Relaxed point defects in La2Te2S (Cmc21)

Each is one defect in a periodic cell, named by the atoms that it adds and removes. Nearby atoms may have rearranged, and its site needn't be the most stable one. Unless it was free, the lattice is the bulk crystal's, which may come from another functional.

S in place of one La atom (La19S11Te20, charge +2, atomic moments summing to 0.6 μB), relaxed in r2SCAN+rVV10:
50
Lattice="-9.0809 0 8.2223 -2.2702 -8.8855 -8.2223 2.2702 -8.8855 8.2223" pbc="T T T"
La -2.344 -9.667 -3.999
S -2.283 -7.057 -2.788
Te -4.612 -9.54 -1.592
Te -2.367 -14.206 -0.215
Te -4.681 -5.279 -0.173
La -2.263 -7.894 -0.026
S -0.031 -0.139 -0.001
La -6.864 -7.826 0.077
La -4.57 -11.951 0.519
La -0.127 -12.148 0.716
La -2.253 -3.46 0.796
S -6.897 -10.499 1.2
S -2.307 -10.518 1.241
S -0.047 -1.679 1.391
Te -9.163 -8.132 2.408
Te -4.582 -7.897 2.498
Te -0.065 -7.862 2.453
Te -2.288 -16.757 2.61
Te -4.606 -12.368 3.754
Te -9.128 -12.329 3.817
La -6.869 -14.719 3.999
La -2.378 -9.774 3.97
Te -2.219 -3.536 4.037
Te -0.19 -12.229 4.076
La -6.823 -9.805 4.075
Te -6.65 -3.45 4.133
La -4.397 -0.814 4.102
La -9.137 -5.691 4.524
La -2.455 -14.619 4.871
La 0.175 -5.75 4.867
La -4.42 -5.902 4.988
S -6.879 -7.161 5.353
S -4.908 -15.974 5.531
S -2.092 -7.309 5.469
Te -6.981 -1.5 6.14
Te -4.503 -9.718 6.549
Te -9.143 -9.836 6.609
Te 0.511 -10.051 6.709
Te -9.014 -5.371 7.827
La -6.903 -8.003 8.112
La -2.063 -8 8.231
Te -4.524 -5.462 8.254
La -6.787 -3.234 8.869
La -4.455 -11.695 9.027
Te -6.593 -14.217 9.307
S -6.966 -10.603 9.444
S -1.987 -10.579 9.547
Te -4.489 -8.426 10.484
La -6.942 -9.673 12.146
S -6.571 -7.169 13.538

S in place of one La atom (La19S11Te20, charge -2, atomic moments summing to 0.6 μB), loosely relaxed in r2SCAN+rVV10:
50
Lattice="-9.0809 0 8.2223 -2.2702 -8.8855 -8.2223 2.2702 -8.8855 8.2223" pbc="T T T"
La -2.296 -9.872 -4.086
S -2.297 -7.288 -2.751
Te -4.566 -9.909 -1.623
Te -4.577 -5.423 -0.262
Te -2.329 -14.328 -0.155
La -6.806 -8.087 -0.021
La -0.037 -16.839 0.058
La -2.306 -8.073 0.072
La -2.388 -3.115 0.526
La -4.378 -12.036 0.738
S -0.074 -1.731 1.321
S -6.768 -10.654 1.386
S -2.188 -10.577 1.368
Te -2.302 -16.971 2.523
Te -9.122 -8.112 2.545
Te -4.616 -7.985 2.504
Te 0 -7.931 2.535
Te -6.921 -3.539 3.733
Te -2.315 -3.562 3.759
Te -9.112 -12.431 3.958
Te -4.563 -12.427 3.992
La -4.589 -0.984 4.041
Te -0.031 -12.371 4.055
La -2.286 -9.796 4.057
La -6.829 -9.793 4.162
La -2.241 -14.643 4.724
La -9.181 -5.73 4.717
La -4.603 -5.694 4.703
La -6.789 -14.661 4.847
La -0.051 -5.75 4.888
S -4.505 -16.176 5.388
S -2.366 -7.175 5.4
S -6.864 -7.122 5.392
Te -4.591 -9.678 6.575
Te -0.071 -9.643 6.648
Te -6.845 -0.984 6.609
Te -9.05 -9.702 6.669
Te -4.559 -5.285 7.945
Te -6.721 -14.626 8.009
Te -9.126 -5.319 7.955
La -2.331 -7.926 8.223
La -6.842 -7.726 8.187
La -4.771 -12.136 8.644
S -7.619 -11.664 8.578
La -6.83 -3.122 8.957
S -2.438 -10.612 9.465
S -6.572 -10.198 9.625
Te -4.605 -7.96 10.749
La -6.891 -9.801 12.464
S -6.827 -7.195 13.712

Te in place of one La atom (La19S10Te21, charge +1), relaxed in r2SCAN+rVV10:
50
Lattice="-9.0809 0 8.2223 -2.2702 -8.8855 -8.2223 2.2702 -8.8855 8.2223" pbc="T T T"
La -2.283 -9.839 -4.129
S -2.223 -7.224 -2.804
Te -4.522 -9.759 -1.595
Te -2.19 -14.178 -0.186
Te -4.582 -5.366 -0.218
La -0.01 -16.849 0.026
La -6.804 -7.978 0.011
La -2.251 -7.913 -0.005
La -4.485 -12.027 0.646
Te -0.007 -11.953 0.651
La -2.294 -3.186 0.697
S -6.789 -10.612 1.3
S -2.088 -10.567 1.314
S -0.016 -1.72 1.32
Te -2.286 -16.907 2.508
Te -4.472 -8.121 2.483
Te -9.067 -8.045 2.49
Te -0.008 -7.908 2.523
Te -0.029 -12.382 3.726
Te -9.077 -12.406 3.856
Te -4.512 -12.433 3.869
Te -6.818 -3.524 3.895
Te -2.317 -3.541 3.917
La -6.783 -9.88 4.09
La -4.546 -0.948 4.133
La -2.221 -9.797 4.162
La -6.833 -14.653 4.737
La -9.072 -5.733 4.672
La -2.276 -14.67 4.769
La -4.552 -5.815 4.762
La 0.004 -5.689 4.808
S -4.565 -16.087 5.44
S -6.863 -7.255 5.406
S -2.249 -7.196 5.489
Te -0.017 -9.86 6.622
Te -4.565 -9.765 6.627
Te -6.826 -0.869 6.617
Te -9.08 -9.853 6.688
Te -9.09 -5.35 7.912
Te -6.887 -14.176 7.984
Te -4.517 -5.377 7.991
La -2.291 -8.012 8.249
La -6.848 -7.901 8.222
La -6.808 -3.15 8.841
La -4.62 -11.999 8.895
S -7.025 -10.565 9.544
S -2.299 -10.613 9.561
Te -4.62 -8.113 10.704
La -6.869 -9.795 12.388
S -6.833 -7.196 13.685

Te in place of one La atom (La19S10Te21, charge -1), relaxed in r2SCAN+rVV10:
50
Lattice="-9.0809 0 8.2223 -2.2702 -8.8855 -8.2223 2.2702 -8.8855 8.2223" pbc="T T T"
La -2.263 -9.783 -4.166
S -2.394 -7.225 -2.753
Te -4.538 -9.848 -1.628
Te -2.29 -14.208 -0.306
Te -4.642 -5.404 -0.124
La -2.221 -8.058 -0.003
La -6.806 -7.989 -0.012
La -2.287 -3.129 0.286
Te 0.028 -12.361 0.675
La -4.439 -11.992 0.697
S -0.056 -1.656 1.234
S -6.792 -10.589 1.321
S -1.956 -10.747 1.353
Te -2.294 -16.798 2.506
Te -4.437 -8.151 2.475
Te 0.005 -8.008 2.53
Te -9.062 -7.946 2.465
Te -2.244 -3.51 3.662
Te -9.086 -12.357 3.88
Te -4.557 -12.384 3.894
Te -6.883 -3.547 3.924
La -6.812 -9.78 4.11
La -4.508 -0.948 4.067
La -2.188 -9.827 4.177
La -6.817 -14.636 4.644
La -4.485 -5.692 4.63
Te 0.038 -12.373 4.662
La -0.003 -5.704 4.721
La -2.302 -14.566 4.837
La -9.098 -5.911 4.929
S -4.576 -16.103 5.408
S -6.663 -7.168 5.422
S -2.296 -7.158 5.427
Te -9.069 -9.546 6.465
Te -4.533 -9.799 6.628
Te -6.821 -0.874 6.595
Te -0.002 -9.454 6.669
Te -6.756 -14.208 7.843
Te -4.507 -5.315 7.96
Te -9.027 -5.414 8.11
La -9.054 -16.739 8.237
La -6.847 -8.012 8.198
La -2.318 -7.913 8.244
La -6.819 -3.107 8.867
La -4.643 -11.958 8.961
S -2.241 -10.591 9.491
S -7.126 -10.726 9.574
Te -4.632 -8.156 10.681
La -6.874 -9.842 12.409
S -6.793 -7.152 13.624

Te in place of one La atom (La19S10Te21, charge -3), relaxed in r2SCAN+rVV10:
50
Lattice="-9.0809 0 8.2223 -2.2702 -8.8855 -8.2223 2.2702 -8.8855 8.2223" pbc="T T T"
La -2.224 -9.846 -4.134
S -2.306 -7.269 -2.784
Te -4.544 -9.88 -1.672
Te -2.38 -14.33 -0.315
Te -4.554 -5.35 -0.311
La -6.781 -7.97 -0.1
La -2.252 -8.074 -0.024
La -2.315 -3.102 0.465
La -4.387 -12.01 0.681
S -0.02 -1.682 1.235
S -6.76 -10.596 1.282
S -2.202 -10.551 1.379
Te 0.005 -13.638 2.413
Te -4.603 -7.947 2.441
Te -2.276 -16.953 2.454
Te -9.049 -8.075 2.457
Te -0.011 -7.905 2.489
Te -2.299 -3.539 3.706
Te -9.076 -12.435 3.78
Te -6.87 -3.49 3.841
Te -4.532 -12.371 3.904
La -2.327 -9.688 4.031
La -4.522 -0.924 4.019
La -6.863 -9.801 4.107
La -2.183 -14.592 4.631
Te 0.011 -12.039 4.673
La -9.181 -5.757 4.673
La -4.617 -5.694 4.698
La -6.74 -14.6 4.77
La -0.026 -5.694 4.767
S -4.451 -16.11 5.318
S -6.853 -7.171 5.378
S -2.354 -7.123 5.357
Te -9.087 -9.883 6.573
Te -4.56 -9.739 6.571
Te 0.005 -9.537 6.628
Te -6.819 -0.848 6.554
Te -6.667 -14.36 7.905
Te -9.076 -5.351 7.932
Te -4.559 -5.315 7.92
La -9.054 -16.726 8.248
La -6.891 -8.043 8.171
La -2.323 -7.888 8.18
La -4.71 -11.989 8.836
La -6.799 -3.103 8.805
S -2.339 -10.577 9.448
S -6.875 -10.523 9.584
Te -4.511 -7.907 10.671
La -6.765 -9.667 12.241
S -6.786 -7.097 13.644

Te in place of one La atom (La19S10Te21, charge -5), relaxed in r2SCAN+rVV10:
50
Lattice="-9.0809 0 8.2223 -2.2702 -8.8855 -8.2223 2.2702 -8.8855 8.2223" pbc="T T T"
La -2.229 -9.894 -4.174
S -2.285 -7.357 -2.787
Te -4.536 -9.919 -1.692
Te -2.56 -14.201 -0.338
Te -4.531 -5.382 -0.288
La -6.747 -7.97 -0.111
La -2.246 -8.075 -0.019
La 0.027 -16.479 0.133
La -2.305 -2.989 0.199
La -4.415 -11.945 0.731
S -0.041 -1.619 1.18
S -6.802 -10.607 1.284
S -2.172 -10.547 1.41
Te 0.032 -14.007 2.218
Te -2.328 -16.987 2.457
Te -9.001 -8.13 2.461
Te -4.585 -8.014 2.453
Te -0.008 -7.915 2.497
Te -2.297 -3.585 3.608
Te -9.096 -12.48 3.758
Te -4.507 -12.366 3.926
Te -6.873 -3.467 3.872
La -4.516 -0.938 4.012
La -6.867 -9.82 4.119
La -2.249 -9.762 4.089
La -2.066 -14.572 4.552
La -9.261 -5.722 4.57
La -4.66 -5.698 4.661
La -6.671 -14.619 4.754
La -0.067 -5.769 4.833
Te 0.023 -12.159 5.157
S -4.385 -16.12 5.299
S -2.444 -7.151 5.332
S -6.89 -7.178 5.366
Te -9.082 -9.941 6.584
Te -4.576 -9.748 6.581
Te -6.806 -0.806 6.554
Te 0.021 -9.167 6.652
Te -6.5 -14.322 7.848
Te -9.061 -5.379 7.916
Te -4.611 -5.295 7.9
La -6.91 -8.039 8.172
La -2.359 -7.834 8.186
La -6.853 -3.084 8.796
La -4.683 -11.956 8.874
S -2.318 -10.558 9.417
S -6.878 -10.515 9.631
Te -4.547 -7.934 10.685
La -6.828 -9.702 12.327
S -6.732 -7.036 13.651

Te in place of one La atom (La19S10Te21, charge -2, atomic moments summing to 0.6 μB), relaxed in r2SCAN+rVV10:
50
Lattice="-9.0809 0 8.2223 -2.2702 -8.8855 -8.2223 2.2702 -8.8855 8.2223" pbc="T T T"
La -2.288 -9.861 -4.187
S -2.23 -7.312 -2.774
Te -4.533 -9.866 -1.673
Te -2.369 -14.338 -0.318
Te -4.565 -5.359 -0.307
La -6.798 -7.975 -0.088
La -2.314 -8.01 0.033
La -2.326 -3.109 0.458
La -4.363 -12.016 0.66
S -0.034 -1.686 1.217
S -6.74 -10.61 1.267
S -2.168 -10.533 1.336
Te 0 -13.661 2.418
Te -2.276 -16.954 2.451
Te -9.053 -8.098 2.482
Te -4.612 -7.955 2.459
Te -0.012 -7.89 2.482
Te -2.321 -3.551 3.709
Te -9.073 -12.405 3.844
Te -6.871 -3.481 3.825
Te -4.492 -12.395 3.878
La -2.308 -9.695 4.025
La -4.527 -0.933 4.025
La -6.8 -9.828 4.061
La -2.165 -14.631 4.658
Te 0.001 -12.048 4.672
La -9.166 -5.721 4.654
La -4.635 -5.702 4.721
La -6.736 -14.61 4.773
La -0.035 -5.695 4.773
S -4.453 -16.116 5.329
S -6.889 -7.213 5.394
S -2.364 -7.128 5.353
Te -9.095 -9.727 6.608
Te -4.573 -9.744 6.559
Te 0.003 -9.545 6.618
Te -6.824 -0.864 6.555
Te -6.679 -14.364 7.916
Te -9.071 -5.347 7.934
Te -4.55 -5.312 7.934
La -9.055 -16.733 8.229
La -6.821 -7.961 8.227
La -2.318 -7.899 8.171
La -4.719 -11.983 8.822
La -6.798 -3.098 8.833
S -2.348 -10.583 9.446
S -6.92 -10.499 9.52
Te -4.507 -7.933 10.679
La -6.785 -9.674 12.228
S -6.786 -7.104 13.63

Te in place of one La atom (La19S10Te21, charge -4, atomic moments summing to 0.6 μB), relaxed in r2SCAN+rVV10:
50
Lattice="-9.0809 0 8.2223 -2.2702 -8.8855 -8.2223 2.2702 -8.8855 8.2223" pbc="T T T"
La -2.233 -9.877 -4.163
S -2.3 -7.326 -2.78
Te -4.547 -9.909 -1.689
Te -2.472 -14.253 -0.33
Te -4.544 -5.376 -0.3
La -6.774 -7.972 -0.095
La -2.248 -8.086 -0.022
La 0.014 -16.554 0.105
La -2.304 -3.053 0.266
La -4.411 -11.982 0.706
S -0.046 -1.639 1.194
S -6.787 -10.602 1.283
S -2.194 -10.555 1.393
Te 0.028 -13.835 2.346
Te -4.59 -7.985 2.446
Te -2.308 -16.957 2.461
Te -9.028 -8.108 2.465
Te -0.008 -7.917 2.494
Te -2.299 -3.564 3.612
Te -9.087 -12.456 3.758
Te -4.523 -12.376 3.913
Te -6.869 -3.474 3.873
La -4.518 -0.932 4.016
La -6.86 -9.816 4.112
La -2.284 -9.734 4.059
La -2.131 -14.591 4.607
La -9.214 -5.761 4.638
La -4.63 -5.693 4.672
La -6.709 -14.612 4.77
La -0.052 -5.716 4.785
Te 0.021 -12.123 4.933
S -4.426 -16.12 5.32
S -2.396 -7.136 5.337
S -6.856 -7.183 5.368
Te -9.081 -9.913 6.574
Te -4.564 -9.753 6.577
Te 0.023 -9.325 6.645
Te -6.827 -0.807 6.558
Te -6.575 -14.328 7.886
Te -9.062 -5.372 7.925
Te -4.59 -5.301 7.904
La -6.893 -8.042 8.17
La -2.34 -7.861 8.177
La -6.835 -3.082 8.793
La -4.683 -11.967 8.87
S -2.309 -10.568 9.426
S -6.866 -10.514 9.612
Te -4.526 -7.922 10.68
La -6.799 -9.681 12.292
S -6.769 -7.05 13.657

La in place of one S atom (La21S9Te20, charge +1, atomic moments summing to 1 μB), relaxed in r2SCAN+rVV10:
50
Lattice="-9.0809 0 8.2223 -2.2702 -8.8855 -8.2223 2.2702 -8.8855 8.2223" pbc="T T T"
La -2.235 -10.329 -4.146
La -2.574 -6.865 -2.939
Te -4.315 -9.547 -1.649
Te -4.467 -5.394 -0.569
Te -2.307 -14.221 -0.045
La -6.788 -7.918 -0.017
La 0.017 -16.884 0.072
La -2.247 -8.017 0.454
La -2.274 -3.204 0.532
La -4.602 -11.891 0.586
La 0.019 -12.007 0.699
S 0.007 -1.795 1.249
S -6.93 -10.483 1.291
S -2.28 -10.656 1.511
Te 0.102 -7.969 2.628
Te -4.638 -7.929 2.577
Te -2.067 -16.933 2.688
Te -9.384 -7.996 2.77
Te -9.047 -12.541 3.78
Te -4.854 -12.156 3.816
Te -2.297 -3.644 3.823
Te -6.508 -3.324 3.849
Te 0.059 -12.603 3.978
La -6.955 -9.729 4.15
La -4.437 -0.817 4.146
La -2.319 -9.765 4.218
La -2.748 -14.253 4.335
La -8.574 -5.477 4.423
La -6.846 -14.603 4.856
La -4.462 -5.744 4.87
La 0.025 -5.747 4.905
S -4.558 -16.029 5.453
S -6.767 -7.197 5.506
S -2.234 -7.205 5.538
Te 0.015 -9.764 6.62
Te -9.254 -9.664 6.631
Te -6.783 -0.86 6.625
Te -4.56 -9.739 6.67
Te -9.227 -5.487 7.655
Te -4.499 -5.356 8.066
Te -6.762 -14.262 8.161
La -6.824 -7.994 8.281
La -2.247 -7.967 8.308
La -6.819 -3.218 8.742
La -4.461 -12.013 8.82
S -6.771 -10.599 9.597
S -2.182 -10.552 9.566
Te -4.513 -7.961 10.781
La -6.74 -9.775 12.387
S -6.788 -7.19 13.778

La in place of one S atom (La21S9Te20, charge +3, atomic moments summing to 1 μB), loosely relaxed in r2SCAN+rVV10:
50
Lattice="-9.0809 0 8.2223 -2.2702 -8.8855 -8.2223 2.2702 -8.8855 8.2223" pbc="T T T"
Te -4.243 -8.161 -5.489
La -2.252 -10.486 -4.195
La -2.369 -7.143 -2.774
Te -4.286 -9.596 -1.63
Te -4.435 -5.403 -0.746
La -6.701 -7.885 -0.103
La 0.023 -16.935 0.106
Te -2.353 -14.241 0.147
La -2.29 -3.254 0.477
La -2.267 -7.959 0.586
La 0.013 -11.975 0.699
La -4.645 -11.837 0.67
S 0.005 -1.87 1.196
S -6.953 -10.428 1.295
S -2.277 -10.651 1.592
Te -4.708 -7.889 2.595
Te 0.119 -7.904 2.672
Te -9.45 -8.085 2.817
Te -8.988 -12.595 3.769
Te -2.341 -3.716 3.761
La -2.74 -14.244 3.873
Te -4.9 -12.149 3.941
Te -6.509 -3.286 3.866
Te 0.029 -12.661 3.98
La -4.419 -0.82 4.114
La -6.988 -9.693 4.161
La -8.581 -5.44 4.181
La -2.316 -9.721 4.279
La -4.5 -5.746 4.937
La -6.818 -14.674 4.957
La 0.013 -5.725 4.987
S -4.391 -15.953 5.324
S -6.872 -7.124 5.474
S -2.241 -7.173 5.573
Te 0.017 -9.767 6.61
Te -9.353 -9.617 6.648
Te -6.723 -0.767 6.604
Te -4.611 -9.66 6.663
Te -9.238 -5.49 7.523
Te -4.489 -5.349 8.112
Te -6.728 -14.288 8.293
La -2.273 -7.982 8.315
La -6.869 -7.929 8.275
La -6.795 -3.197 8.693
La -4.462 -11.973 8.8
S -2.177 -10.56 9.543
S -6.782 -10.568 9.591
Te -4.51 -7.939 10.793
La -6.725 -9.723 12.397
S -6.82 -7.159 13.849

La in place of one S atom (La21S9Te20, charge +5), relaxed in r2SCAN+rVV10:
50
Lattice="-9.0809 0 8.2223 -2.2702 -8.8855 -8.2223 2.2702 -8.8855 8.2223" pbc="T T T"
Te -4.161 -8.176 -5.42
La -2.239 -10.57 -4.214
La -2.352 -7.042 -2.752
Te -4.231 -9.551 -1.629
Te -4.386 -5.427 -0.787
La -6.679 -7.866 -0.136
La 0.008 -16.948 0.108
Te -2.373 -14.255 0.158
La -2.291 -3.277 0.506
La 0.022 -11.999 0.688
La -4.671 -11.811 0.663
La -2.238 -8.013 0.654
S 0.003 -1.886 1.204
S -6.962 -10.392 1.288
S -2.267 -10.679 1.633
Te -4.686 -7.872 2.582
Te 0.091 -7.908 2.695
Te -9.501 -8.121 2.847
La -2.849 -14.234 3.677
Te -8.987 -12.612 3.754
Te -2.339 -3.711 3.793
Te -6.466 -3.254 3.899
Te -0.002 -12.836 3.95
Te -4.938 -12.108 3.961
La -8.517 -5.42 3.992
La -4.425 -0.791 4.111
La -6.986 -9.671 4.162
La -2.333 -9.767 4.349
La -6.821 -14.683 4.992
La -4.508 -5.752 4.967
La 0.003 -5.741 5.016
S -4.364 -15.921 5.29
S -6.911 -7.094 5.445
S -2.249 -7.196 5.571
Te 0.026 -9.822 6.595
Te -6.703 -0.725 6.605
Te -9.389 -9.597 6.652
Te -4.648 -9.632 6.672
Te -9.275 -5.519 7.457
Te -4.49 -5.343 8.131
La -2.288 -7.977 8.297
La -6.869 -7.905 8.274
Te -6.689 -14.298 8.366
La -6.781 -3.178 8.667
La -4.457 -11.924 8.83
S -2.152 -10.533 9.548
S -6.804 -10.567 9.612
Te -4.511 -7.919 10.795
La -6.701 -9.704 12.413
S -6.83 -7.158 13.867

La in place of one S atom (La21S9Te20, charge +2, atomic moments summing to 1.5 μB), loosely relaxed in r2SCAN+rVV10:
50
Lattice="-9.0809 0 8.2223 -2.2702 -8.8855 -8.2223 2.2702 -8.8855 8.2223" pbc="T T T"
La -2.245 -10.39 -4.179
La -2.335 -6.991 -2.852
Te -4.287 -9.529 -1.638
Te -4.453 -5.398 -0.645
Te -2.328 -14.228 0.011
La -6.767 -7.899 -0.044
La 0.013 -16.901 0.078
La -2.259 -7.977 0.522
La -2.285 -3.233 0.512
La -4.619 -11.858 0.612
La 0.012 -11.998 0.703
S 0.003 -1.82 1.221
S -6.94 -10.455 1.284
S -2.279 -10.648 1.545
Te -4.676 -7.902 2.591
Te -2.013 -16.971 2.707
Te 0.108 -7.953 2.651
Te -9.384 -8.02 2.772
Te -9.032 -12.554 3.772
Te -2.325 -3.666 3.813
Te -6.491 -3.328 3.838
Te -4.895 -12.119 3.857
Te 0.02 -12.644 3.976
La -4.415 -0.826 4.127
La -2.79 -14.293 4.179
La -6.971 -9.702 4.161
La -2.324 -9.764 4.25
La -8.586 -5.421 4.329
La -6.863 -14.623 4.875
La -4.475 -5.758 4.919
La 0.014 -5.733 4.938
S -4.532 -16.018 5.413
S -2.23 -7.203 5.548
S -6.839 -7.148 5.504
Te 0.02 -9.78 6.609
Te -6.763 -0.841 6.614
Te -9.292 -9.659 6.65
Te -4.584 -9.694 6.668
Te -9.212 -5.481 7.617
Te -4.493 -5.357 8.102
Te -6.758 -14.265 8.183
La -6.846 -7.98 8.282
La -2.251 -7.972 8.31
La -6.807 -3.207 8.732
La -4.451 -12.001 8.79
S -6.766 -10.605 9.596
S -2.177 -10.554 9.553
Te -4.509 -7.961 10.786
La -6.731 -9.76 12.387
S -6.81 -7.184 13.794

La in place of one S atom (La21S9Te20, charge +4, atomic moments summing to 0.5 μB), loosely relaxed in r2SCAN+rVV10:
50
Lattice="-9.0809 0 8.2223 -2.2702 -8.8855 -8.2223 2.2702 -8.8855 8.2223" pbc="T T T"
Te -4.183 -8.123 -5.552
La -2.105 -10.28 -4.19
La -3.557 -6.523 -2.586
Te -4.319 -9.497 -1.61
Te -0.293 -5.567 -0.504
Te -2.303 -14.257 -0.236
La -6.79 -7.845 0.12
Te -4.481 -5.443 0.226
La -4.769 -11.828 0.483
La -2.227 -8.171 0.496
La 0.108 -11.998 0.658
La -2.23 -3.174 0.695
S 0.116 -1.786 1.233
S -7.01 -10.474 1.272
S -2.327 -10.976 1.594
Te 0.061 -8.139 2.626
Te -4.57 -8.213 2.654
Te -9.252 -7.986 2.679
La -2.823 -14.03 2.917
Te -9.008 -12.585 3.677
Te -4.965 -12.147 3.893
Te -0.125 -12.76 4.003
Te -2.247 -3.516 3.99
Te -6.609 -3.348 4.07
La -4.384 -0.726 4.141
La -6.968 -9.749 4.171
La -2.3 -9.927 4.332
La -8.74 -5.544 4.563
La -4.452 -5.784 4.737
La 0.026 -5.793 4.756
La -6.709 -14.662 4.947
S -4.073 -15.653 5.325
S -2.231 -7.262 5.453
S -6.773 -7.175 5.499
Te 0.096 -9.862 6.615
Te -6.623 -0.617 6.583
Te -4.58 -9.791 6.708
Te -9.246 -9.69 6.662
Te -4.486 -5.4 7.98
Te -6.72 -14.228 8.168
La -2.239 -8.036 8.195
La -9.028 -16.858 8.266
La -6.803 -7.976 8.27
La -6.806 -3.212 8.573
La -4.455 -11.974 8.996
S -2.164 -10.522 9.636
S -6.765 -10.573 9.673
Te -4.4 -7.889 10.771
La -6.649 -9.682 12.424
S -6.786 -7.137 13.75

La in place of one Te atom (La21S10Te19, charge +1, atomic moments summing to 1 μB), relaxed in r2SCAN+rVV10:
50
Lattice="-9.0809 0 8.2223 -2.2702 -8.8855 -8.2223 2.2702 -8.8855 8.2223" pbc="T T T"
La -2.308 -9.747 -4.058
S -2.233 -7.132 -2.791
Te -4.553 -9.67 -1.602
Te -2.222 -14.073 -0.252
Te -4.558 -5.428 -0.263
La -2.262 -7.999 -0.01
La -6.857 -7.939 -0.011
La -4.643 -12.01 0.569
S -0.38 -1.591 0.721
La 0.012 -11.94 0.823
La -2.27 -3.575 1.002
S -2.365 -10.603 1.263
S -6.886 -10.541 1.311
Te -4.591 -7.951 2.48
Te -2.24 -16.829 2.567
Te 0.012 -8.176 2.587
Te -9.108 -8.009 2.553
Te -6.551 -3.6 3.687
Te -4.685 -12.487 3.836
Te -9.18 -12.389 3.798
La -2.578 -9.902 3.957
La -6.898 -9.833 4.122
Te -2.304 -3.542 4.126
La -4.451 -0.863 4.164
Te 0.005 -12.114 4.332
La 0.04 -5.751 4.732
La -6.966 -14.684 4.82
La -2.3 -14.567 4.772
La -9.054 -5.654 4.758
La -4.419 -5.97 4.922
S -4.573 -16.033 5.425
S -6.877 -7.169 5.447
S -1.973 -7.525 5.614
Te -4.628 -9.602 6.519
La 0.067 -9.442 6.509
Te -6.743 -0.856 6.55
Te -9.123 -9.841 6.651
Te -6.749 -14.098 7.983
Te -4.684 -5.303 8.04
Te -9.038 -5.454 8.052
La -6.859 -7.993 8.225
La -8.98 -16.53 8.422
La -2.288 -7.596 8.464
La -4.339 -11.899 8.676
S -1.835 -10.45 8.848
La -6.952 -3.015 8.82
S -6.686 -10.619 9.458
Te -4.468 -8.037 10.721
La -6.495 -9.939 12.178
S -6.984 -7.479 13.786

La in place of one Te atom (La21S10Te19, charge +3), relaxed in r2SCAN+rVV10:
50
Lattice="-9.0809 0 8.2223 -2.2702 -8.8855 -8.2223 2.2702 -8.8855 8.2223" pbc="T T T"
La -2.354 -9.49 -4.129
S -2.439 -7.002 -2.532
Te -4.485 -9.735 -1.501
Te -2.199 -14.198 -0.396
La -6.849 -7.923 0.087
La -2.303 -7.956 0.183
Te -4.683 -5.327 0.179
La -2.268 -3.187 0.61
La -4.462 -11.948 0.786
S -0.127 -1.498 1.273
S -1.842 -11.033 1.452
S -6.83 -10.473 1.455
La 0.105 -13.32 2.225
Te -2.193 -16.377 2.564
Te 0.013 -8.209 2.559
Te -4.457 -8.09 2.584
Te -9.174 -7.55 2.563
Te -2.218 -3.405 3.871
Te -4.649 -12.363 3.968
Te -6.787 -3.557 4.016
Te -9.109 -12.201 4.13
La -2.297 -9.888 4.123
La -6.764 -9.644 4.187
La -4.466 -0.879 4.181
La -0.004 -5.747 4.543
La -6.893 -14.717 4.664
La -4.349 -5.702 4.797
La -2.411 -14.417 5.207
Te 0.017 -11.966 5.329
La -9.057 -5.78 5.301
S -4.611 -16.061 5.505
S -2.096 -7.334 5.542
S -6.593 -7.057 5.569
Te -9.088 -9.008 6.417
Te -4.548 -9.748 6.722
Te -6.783 -0.874 6.663
La -9.129 -11.833 7.486
Te -6.857 -14.128 7.841
Te -4.485 -5.265 8.13
La -8.97 -16.716 8.22
La -6.764 -7.932 8.329
La -2.334 -7.748 8.353
Te -8.977 -5.381 8.515
La -6.837 -2.995 8.999
La -4.57 -11.851 9.09
S -2.072 -10.372 9.516
S -7.242 -11.012 9.639
Te -4.585 -8.217 10.726
La -6.759 -9.92 12.339
S -6.934 -7.328 13.639

La in place of one Te atom (La21S10Te19, charge +5), loosely relaxed in r2SCAN+rVV10:
50
Lattice="-9.0809 0 8.2223 -2.2702 -8.8855 -8.2223 2.2702 -8.8855 8.2223" pbc="T T T"
La -2.351 -9.429 -4.133
S -2.367 -6.831 -2.695
Te -4.434 -9.643 -1.491
Te -2.203 -14.204 -0.468
La -6.855 -7.937 0.09
La -2.314 -7.77 0.114
Te -4.68 -5.322 0.204
La -2.264 -3.164 0.734
La -4.463 -11.934 0.779
S -0.121 -1.46 1.288
S -1.775 -11.243 1.542
S -6.826 -10.474 1.454
La 0.046 -13.37 2.34
Te -2.191 -16.302 2.544
Te -0.02 -8.265 2.504
Te -4.422 -8.141 2.546
Te -9.145 -7.491 2.571
Te -2.19 -3.379 3.946
Te -4.664 -12.371 3.97
Te -6.744 -3.54 4.021
Te -9.131 -12.191 4.147
La -2.328 -9.885 4.15
La -6.75 -9.668 4.187
La -4.472 -0.901 4.189
La -0.002 -5.797 4.476
La -6.927 -14.712 4.59
La -4.313 -5.711 4.773
La -2.525 -14.452 5.259
Te 0.008 -11.977 5.304
La -8.885 -5.735 5.329
S -4.687 -16.091 5.503
S -2.089 -7.35 5.544
S -6.535 -7.093 5.575
Te -9.106 -9.009 6.441
Te -4.557 -9.758 6.74
Te -6.802 -0.89 6.667
La -9.159 -11.845 7.46
Te -6.891 -14.135 7.794
Te -4.483 -5.252 8.127
La -8.969 -16.713 8.192
La -6.743 -7.907 8.339
La -2.344 -7.735 8.361
Te -8.985 -5.352 8.525
La -6.83 -2.989 9.009
La -4.588 -11.877 9.084
S -2.09 -10.369 9.519
S -7.31 -11.162 9.699
Te -4.602 -8.261 10.712
La -6.755 -9.921 12.351
S -6.938 -7.354 13.614
